Relaxed point defects in Hf3Si2 (P4/mbm)

Each is one defect in a periodic cell, named by the atoms that it adds and removes. Nearby atoms may have rearranged, and its site needn't be the most stable one. Unless it was free, the lattice is the bulk crystal's, which may come from another functional.

Zn in place of one Hf atom (Hf35Si24Zn), relaxed in r2SCAN:
60
Lattice="7.0014 7.0014 0 -7.0014 7.0014 0 0 0 10.9753" pbc="T T T"
Zn 0 0 0
Si 0.881 2.667 0
Hf -3.501 3.501 0
Hf 3.501 3.501 0
Si -0.864 4.363 0
Si -4.334 6.121 0
Si 2.639 6.137 0
Hf 0 7.001 0
Si -2.639 7.866 0
Si 4.334 7.882 0
Si 0.864 9.64 0
Si -0.881 11.336 0
Hf -1.202 2.274 1.821
Hf 1.214 4.711 1.825
Hf -2.291 5.787 1.825
Hf 4.727 5.799 1.821
Hf -4.727 8.203 1.821
Hf 2.291 8.216 1.825
Hf -1.214 9.292 1.825
Hf 1.202 11.729 1.821
Hf -3.501 3.501 3.64
Hf 3.501 3.501 3.64
Si -0.866 4.36 3.65
Si 2.641 6.135 3.65
Si -2.641 7.868 3.65
Si 0.866 9.643 3.65
Hf 0 0 3.731
Si 0.869 2.625 3.657
Si -4.377 6.132 3.657
Hf 0 7.001 3.655
Si 4.377 7.871 3.657
Si -0.869 11.378 3.657
Hf -1.213 2.297 5.488
Hf 1.213 4.714 5.488
Hf -2.287 5.788 5.488
Hf 4.705 5.788 5.488
Hf -4.705 8.215 5.488
Hf 2.287 8.215 5.488
Hf -1.213 9.289 5.488
Hf 1.213 11.706 5.488
Hf 0 0 7.244
Si 0.869 2.625 7.319
Hf -3.501 3.501 7.336
Hf 3.501 3.501 7.336
Si -0.866 4.36 7.326
Si -4.377 6.132 7.319
Si 2.641 6.135 7.326
Hf 0 7.001 7.32
Si -2.641 7.868 7.326
Si 4.377 7.871 7.319
Si 0.866 9.643 7.326
Si -0.869 11.378 7.319
Hf -1.202 2.274 9.154
Hf 1.214 4.711 9.151
Hf -2.291 5.787 9.151
Hf 4.727 5.799 9.154
Hf -4.727 8.203 9.154
Hf 2.291 8.216 9.151
Hf -1.214 9.292 9.151
Hf 1.202 11.729 9.154

Zn in place of one Si atom (Hf36Si23Zn), relaxed in r2SCAN:
60
Lattice="7.0014 7.0014 0 -7.0014 7.0014 0 0 0 10.9753" pbc="T T T"
Si 0.872 2.643 0.001
Hf -3.495 3.516 0.002
Si -0.856 4.37 0.001
Si -4.365 6.135 0.002
Zn 2.637 6.135 0.001
Hf -6.985 7.006 0.002
Hf -0.021 7.008 0.002
Si -2.632 7.868 0.001
Si 4.366 7.865 0.001
Si 0.872 9.633 0.002
Hf -3.492 10.479 0.002
Si -0.867 11.373 0.001
Hf -1.215 2.284 1.825
Hf 1.2 4.7 1.839
Hf -2.285 5.787 1.827
Hf 4.752 5.787 1.845
Hf -4.713 8.215 1.827
Hf 2.287 8.25 1.844
Hf -1.208 9.292 1.833
Hf 1.218 11.719 1.83
Si 2.64 6.139 3.632
Si 0.871 2.635 3.664
Hf -3.496 3.504 3.662
Si -0.864 4.369 3.664
Si -4.362 6.138 3.66
Hf -6.996 7.005 3.662
Hf 0.001 7.003 3.659
Si -2.63 7.87 3.655
Si 4.371 7.871 3.66
Si 0.87 9.642 3.668
Hf -3.497 10.501 3.659
Si -0.858 11.37 3.669
Hf -1.209 2.29 5.489
Hf 1.224 4.723 5.489
Hf -2.283 5.795 5.489
Hf 4.713 5.791 5.489
Hf -4.705 8.217 5.489
Hf 2.292 8.212 5.489
Hf -1.217 9.283 5.489
Hf 1.222 11.722 5.489
Si 0.871 2.635 7.314
Hf -3.496 3.504 7.316
Si -0.864 4.369 7.314
Si -4.362 6.138 7.319
Si 2.64 6.139 7.347
Hf -6.996 7.005 7.316
Hf 0.001 7.003 7.319
Si -2.63 7.87 7.323
Si 4.371 7.871 7.318
Si 0.87 9.642 7.31
Hf -3.497 10.501 7.32
Si -0.858 11.37 7.31
Hf 1.2 4.7 9.139
Hf 4.752 5.786 9.134
Hf 2.287 8.25 9.134
Hf -1.208 9.292 9.145
Hf 1.218 11.719 9.149
Hf -1.215 2.284 9.154
Hf -2.285 5.787 9.151
Hf -4.713 8.215 9.151
